Relaxed crystal structures

AlMoO3 (P21/m), relaxed in r2SCAN:
{"group": "P2_1/m", "cell": {"a": 5.069, "b": 3.169, "c": 7.045, "beta": 100.67}, "sites": [["Al", "2e", -0.0213, 0.25, 0.1689], ["Mo", "2e", 0.5241, 0.25, 0.6468], ["O", "2e", 0.2207, 0.25, 0.4047], ["O", "2e", 0.6644, 0.25, 0.2335], ["O", "2e", 0.872, 0.25, 0.8851]]}
